Relaxed structures: P-3m1 SrZn2As2(0001) on F-43m BeSe(110)

5 cells of SrZn2As2(0001) on 4 of BeSe(110), with [1-100] along [1-10]; the film is strained by +0.2% and −1.8% in the plane and +0.6% along its normal. The learned potential PET-MAD placed the film on the substrate, for up to three pairs of terminations. DFT then relaxed up to 6 Å on each side of the interface, with the rest of the substrate held and the rest of the film rigid, and the same atoms of each slab alone.

The interface (40 As, 40 Be, 40 Se, 20 Sr and 40 Zn atoms), relaxed in r2SCAN+rVV10:
180
Lattice="-7.291 0 0 -3.6455 -10.311 0 0 0 60.48" pbc="T T F"
Se -7.289 -9.103 7.367
Se -3.643 -9.103 7.367
Se -7.289 -3.948 7.367
Se -3.643 -3.948 7.367
Be -9.112 -8.102 7.915
Be -5.466 -8.102 7.915
Be -5.466 -2.946 7.915
Be -1.821 -2.946 7.915
Be -7.288 -10.3 9.245
Be -3.643 -10.3 9.245
Be -7.288 -5.144 9.245
Be -3.643 -5.144 9.245
Se -9.112 -6.44 9.308
Se -5.467 -6.44 9.308
Se -5.467 -1.284 9.308
Se -1.821 -1.284 9.308
Se -7.29 -9.031 11.115
Se -3.645 -9.031 11.115
Be -9.112 -7.738 11.137
Be -5.467 -7.738 11.137
Se -7.29 -3.875 11.115
Se -3.645 -3.875 11.115
Be -5.467 -2.582 11.137
Be -1.821 -2.582 11.137
Se -9.114 -6.444 12.936
Se -5.468 -6.444 12.936
Be -7.291 -5.155 12.936
Be -3.646 -5.155 12.936
Se -5.468 -1.289 12.936
Se -1.823 -1.289 12.936
Be -3.646 0 12.936
Be 0 0 12.936
Se -7.291 -9.022 14.759
Se -3.646 -9.022 14.759
Be -9.114 -7.733 14.759
Be -5.468 -7.733 14.759
Se -7.291 -3.867 14.759
Se -3.646 -3.867 14.759
Be -5.468 -2.578 14.759
Be -1.823 -2.578 14.759
Se -9.114 -6.444 16.581
Se -5.468 -6.444 16.581
Be -7.291 -5.155 16.581
Be -3.646 -5.155 16.581
Se -5.468 -1.289 16.581
Se -1.823 -1.289 16.581
Be -3.646 0 16.581
Be 0 0 16.581
Se -7.291 -9.022 18.404
Se -3.646 -9.022 18.404
Be -9.114 -7.733 18.404
Be -5.468 -7.733 18.404
Se -7.291 -3.867 18.404
Se -3.646 -3.867 18.404
Be -5.468 -2.578 18.404
Be -1.823 -2.578 18.404
Se -9.116 -6.451 20.213
Se -5.47 -6.449 20.216
Be -7.297 -5.17 20.195
Se -5.463 -1.292 20.206
Se -1.831 -1.278 20.202
Be -7.292 -0.01 20.195
Be -7.295 -10.29 20.265
Be -3.642 -5.152 20.252
Se -3.651 -8.995 22.003
Be -5.49 -7.755 22.034
Be -9.104 -7.728 22.041
Se -7.309 -3.853 22.008
Be -5.44 -2.618 22
Be -1.844 -2.557 22.013
Se -7.3 -9.032 22.141
Se -3.621 -3.871 22.099
Be -7.325 -5.459 23.449
Be -7.348 -0.281 23.427
Se -5.456 -6.417 23.793
Se -5.508 -1.325 23.762
Se -9.142 -6.518 23.886
Se -1.839 -1.349 23.87
Be -3.647 -5.109 24.012
Be -3.668 -0.11 24.002
Zn -8.737 -8.009 26.097
Zn -5.11 -2.072 26.114
Zn -5.124 -6.335 26.281
As -3.779 -4.174 26.26
Zn -1.341 -0.061 26.313
As -7.471 -10.17 26.436
Zn -8.611 -4.081 26.42
As -3.799 -8.308 26.786
As -7.46 -6.127 27.017
As -7.427 -2.074 27.017
Sr -9.841 -10.286 28.797
Sr -6.236 -8.261 28.801
Sr -2.625 -6.206 28.807
Sr -2.622 -2.04 28.756
Sr -6.19 -4.123 28.857
As -8.649 -8.244 30.775
As -5.006 -6.193 30.78
As -8.661 -4.117 30.758
As -4.995 -2.054 30.765
As -1.36 -0.007 30.757
Zn -7.426 -10.309 31.493
Zn -3.781 -8.247 31.493
Zn -7.426 -6.185 31.493
Zn -3.781 -4.122 31.493
Zn -7.426 -2.06 31.493
Zn -5.013 -10.308 33.361
Zn -8.658 -8.246 33.361
Zn -5.013 -6.184 33.361
Zn -8.658 -4.121 33.361
Zn -5.013 -2.059 33.361
As -7.433 -10.308 34.092
As -3.788 -8.246 34.092
As -7.433 -6.184 34.092
As -3.788 -4.122 34.092
As -7.433 -2.059 34.092
Sr -9.863 -10.308 36.074
Sr -6.218 -8.246 36.074
Sr -2.572 -6.184 36.074
Sr -6.218 -4.122 36.074
Sr -2.572 -2.059 36.074
As -5.004 -10.307 38.057
As -8.649 -8.245 38.057
As -5.004 -6.183 38.057
As -8.649 -4.12 38.057
As -5.004 -2.058 38.057
Zn -7.426 -10.309 38.784
Zn -3.781 -8.247 38.784
Zn -7.426 -6.185 38.784
Zn -3.781 -4.122 38.784
Zn -7.426 -2.06 38.784
Zn -5.013 -10.308 40.652
Zn -8.658 -8.246 40.652
Zn -5.013 -6.184 40.652
Zn -8.658 -4.121 40.652
Zn -5.013 -2.059 40.652
As -7.433 -10.308 41.383
As -3.788 -8.246 41.383
As -7.433 -6.184 41.383
As -3.788 -4.122 41.383
As -7.433 -2.059 41.383
Sr -9.863 -10.308 43.365
Sr -6.218 -8.246 43.365
Sr -2.572 -6.184 43.365
Sr -6.218 -4.122 43.365
Sr -2.572 -2.059 43.365
As -5.004 -10.307 45.348
As -8.649 -8.245 45.348
As -5.004 -6.183 45.348
As -8.649 -4.12 45.348
As -5.004 -2.058 45.348
Zn -7.426 -10.309 46.075
Zn -3.781 -8.247 46.075
Zn -7.426 -6.185 46.075
Zn -3.781 -4.122 46.075
Zn -7.426 -2.06 46.075
Zn -5.013 -10.308 47.943
Zn -8.658 -8.246 47.943
Zn -5.013 -6.184 47.943
Zn -8.658 -4.121 47.943
Zn -5.013 -2.059 47.943
As -7.433 -10.308 48.674
As -3.788 -8.246 48.674
As -7.433 -6.184 48.674
As -3.788 -4.122 48.674
As -7.433 -2.059 48.674
Sr -9.851 -10.307 50.655
Sr -6.206 -8.245 50.655
Sr -2.56 -6.182 50.655
Sr -6.206 -4.12 50.655
Sr -2.56 -2.058 50.655
As -8.639 -8.248 52.772
As -4.993 -6.186 52.772
As -8.639 -4.124 52.772
As -4.993 -2.062 52.772
As -1.348 0 52.772
Zn -3.766 -8.248 53.129
Zn -7.412 -6.186 53.129
Zn -3.766 -4.123 53.129
Zn -7.412 -2.061 53.129
Zn -3.766 0.001 53.129

The strained slab of P-3m1 SrZn2As2(0001) alone (40 As, 20 Sr and 40 Zn atoms), relaxed in r2SCAN+rVV10:
100
Lattice="-7.291 0 0 -3.6455 -10.311 0 0 0 40.32" pbc="T T F"
Zn -8.676 -8.252 6.749
Zn -8.676 -4.127 6.749
Zn -1.385 -0.002 6.749
Zn -5.03 -6.189 6.75
Zn -5.03 -2.065 6.75
As -3.805 -8.252 7.11
As -7.451 -6.191 7.113
As -3.806 -4.128 7.111
As -7.45 -2.066 7.112
As -3.805 -0.005 7.111
Sr -6.234 -8.251 9.23
Sr -2.588 -6.189 9.23
Sr -6.235 -4.127 9.23
Sr -2.589 -2.065 9.23
Sr -6.235 -0.003 9.232
As -8.649 -8.252 11.211
As -5.003 -6.19 11.211
As -8.649 -4.128 11.211
As -5.003 -2.066 11.211
As -1.358 -0.004 11.211
Zn -3.774 -8.254 11.935
Zn -7.419 -6.191 11.935
Zn -3.774 -4.129 11.935
Zn -7.419 -2.067 11.935
Zn -3.774 -0.005 11.935
Zn -8.651 -8.252 13.803
Zn -5.006 -6.19 13.803
Zn -8.651 -4.128 13.803
Zn -5.006 -2.066 13.803
Zn -1.36 -0.004 13.803
As -3.781 -8.253 14.534
As -7.426 -6.191 14.534
As -3.781 -4.128 14.534
As -7.426 -2.066 14.534
As -3.781 -0.004 14.534
Sr -6.211 -8.253 16.516
Sr -2.566 -6.19 16.516
Sr -6.211 -4.128 16.516
Sr -2.566 -2.066 16.516
Sr -6.211 -0.004 16.516
As -8.643 -8.252 18.499
As -4.997 -6.189 18.499
As -8.643 -4.127 18.499
As -4.997 -2.065 18.499
As -1.352 -0.003 18.499
Zn -3.774 -8.254 19.226
Zn -7.419 -6.191 19.226
Zn -3.774 -4.129 19.226
Zn -7.419 -2.067 19.226
Zn -3.774 -0.005 19.226
Zn -8.651 -8.252 21.094
Zn -5.006 -6.19 21.094
Zn -8.651 -4.128 21.094
Zn -5.006 -2.066 21.094
Zn -1.36 -0.004 21.094
As -3.781 -8.253 21.825
As -7.426 -6.191 21.825
As -3.781 -4.128 21.825
As -7.426 -2.066 21.825
As -3.781 -0.004 21.825
Sr -6.211 -8.253 23.807
Sr -2.566 -6.19 23.807
Sr -6.211 -4.128 23.807
Sr -2.566 -2.066 23.807
Sr -6.211 -0.004 23.807
As -8.643 -8.252 25.79
As -4.997 -6.189 25.79
As -8.643 -4.127 25.79
As -4.997 -2.065 25.79
As -1.352 -0.003 25.79
Zn -3.774 -8.254 26.517
Zn -7.419 -6.191 26.517
Zn -3.774 -4.129 26.517
Zn -7.419 -2.067 26.517
Zn -3.774 -0.005 26.517
Zn -8.651 -8.252 28.385
Zn -5.006 -6.19 28.385
Zn -8.651 -4.128 28.385
Zn -5.006 -2.066 28.385
Zn -1.36 -0.004 28.385
As -3.781 -8.253 29.116
As -7.426 -6.191 29.116
As -3.781 -4.128 29.116
As -7.426 -2.066 29.116
As -3.781 -0.004 29.116
Sr -6.199 -8.251 31.097
Sr -2.553 -6.189 31.097
Sr -6.199 -4.127 31.097
Sr -2.553 -2.065 31.097
Sr -6.199 -0.002 31.097
As -8.632 -8.255 33.214
As -4.986 -6.193 33.214
As -8.632 -4.131 33.214
As -4.986 -2.068 33.214
As -1.341 -0.006 33.214
Zn -3.759 -8.255 33.571
Zn -7.405 -6.192 33.571
Zn -3.759 -4.13 33.571
Zn -7.405 -2.068 33.571
Zn -3.759 -0.006 33.571
